Relaxed structures: Fm-3m Ag(100) on P4/nmm AgLaOS(102)

6 cells of Ag(100) on 1 of AgLaOS(102), with [001] along [010]; the film is strained by −0.8% and −1.1% in the plane and +1.2% along its normal. The learned potential PET-MAD placed the film on the substrate, for up to three pairs of terminations. DFT then relaxed up to 6 Å on each side of the interface, with the rest of the substrate held and the rest of the film rigid, and the same atoms of each slab alone.

The interface (Ag48La12O12S12), relaxed in r2SCAN+rVV10:
84
Lattice="4.0521 0 0 0 12.118 0 0 0 43.2" pbc="T T F"
O 0.002 4.626 7.133
S 0.002 1.232 7.398
Ag 0.003 10.714 7.428
La 2.024 3.716 7.867
La 0 6.855 7.866
S 2.029 9.266 7.989
Ag 2.027 0.139 8.58
O 2.026 5.942 8.617
Ag 4.051 1.325 10.089
O 0.001 7.306 10.122
S 0.005 3.929 10.431
La 4.05 9.608 10.761
La 2.025 6.397 10.968
S 2.028 12.057 11.242
Ag 2.025 2.601 11.604
O 2.026 8.682 11.576
Ag 0 3.988 13.086
O 0 10.047 13.086
S 0 6.635 13.43
La 0 0.2 13.769
La 2.026 9.132 13.91
S 2.026 2.696 14.249
Ag 2.026 5.343 14.593
O 2.026 11.402 14.593
O 0 0.639 16.099
Ag 0 6.698 16.099
S 0 9.345 16.443
La 0 2.909 16.782
La 2.026 11.842 16.922
S 2.026 5.406 17.261
O 2.026 1.994 17.605
Ag 2.026 8.053 17.605
O 4.051 3.357 19.092
Ag 4.052 9.507 19.211
S 0 12.049 19.489
La 4.051 5.62 19.711
La 2.025 2.41 19.93
S 2.025 8.124 20.238
O 2.025 4.715 20.568
Ag 2.026 11.074 20.817
O 4.05 6.069 22.085
S 4.048 2.629 22.415
La 4.05 8.334 22.667
La 2.024 5.183 22.837
Ag 4.047 0.103 22.98
S 2.022 10.641 23.317
O 2.024 7.446 23.485
Ag 2.02 1.932 23.884
Ag 2.017 7.788 25.738
Ag 2.017 11.882 25.701
Ag 4.044 1.81 25.816
Ag 4.043 9.856 25.77
Ag 2.017 3.834 25.938
Ag 4.044 5.772 25.886
Ag 2.017 1.721 27.837
Ag 4.043 7.866 27.814
Ag 2.017 9.85 27.794
Ag 4.043 11.845 27.827
Ag 4.043 3.786 27.944
Ag 2.017 5.858 27.906
Ag 4.043 1.744 29.919
Ag 2.017 3.778 29.933
Ag 4.043 5.841 29.936
Ag 2.017 7.864 29.915
Ag 4.043 9.855 29.909
Ag 2.017 11.851 29.907
Ag 2.017 1.773 31.997
Ag 4.043 3.793 31.997
Ag 2.017 5.813 31.997
Ag 4.043 7.832 31.997
Ag 2.017 9.852 31.997
Ag 4.043 11.872 31.997
Ag 4.04 1.772 34.072
Ag 2.014 3.791 34.072
Ag 4.04 5.811 34.072
Ag 2.014 7.831 34.072
Ag 4.04 9.85 34.072
Ag 2.014 11.87 34.072
Ag 2.014 1.773 36.107
Ag 4.04 3.793 36.107
Ag 2.014 5.812 36.107
Ag 4.04 7.832 36.107
Ag 2.014 9.852 36.107
Ag 4.04 11.871 36.107

The strained slab of Fm-3m Ag(100) alone (Ag36), relaxed in r2SCAN+rVV10:
36
Lattice="4.0521 0 0 0 12.118 0 0 0 24" pbc="T T F"
Ag 4.042 1.773 6.857
Ag 2.016 3.792 6.857
Ag 4.042 5.812 6.857
Ag 2.016 7.832 6.857
Ag 4.042 9.851 6.857
Ag 2.016 11.871 6.857
Ag 2.016 1.772 8.892
Ag 4.042 3.791 8.892
Ag 2.016 5.811 8.892
Ag 4.042 7.831 8.892
Ag 2.016 9.85 8.892
Ag 4.042 11.87 8.892
Ag 4.044 1.772 10.966
Ag 2.018 3.792 10.966
Ag 4.044 5.811 10.966
Ag 2.018 7.831 10.966
Ag 4.044 9.851 10.966
Ag 2.018 11.87 10.966
Ag 2.019 1.773 13.034
Ag 4.045 3.792 13.034
Ag 2.019 5.812 13.034
Ag 4.045 7.832 13.034
Ag 2.019 9.851 13.034
Ag 4.045 11.871 13.034
Ag 4.043 1.771 15.109
Ag 2.017 3.791 15.109
Ag 4.043 5.81 15.109
Ag 2.017 7.83 15.109
Ag 4.043 9.85 15.109
Ag 2.017 11.869 15.109
Ag 2.016 1.772 17.143
Ag 4.042 3.792 17.143
Ag 2.016 5.811 17.143
Ag 4.042 7.831 17.143
Ag 2.016 9.851 17.143
Ag 4.042 11.87 17.143
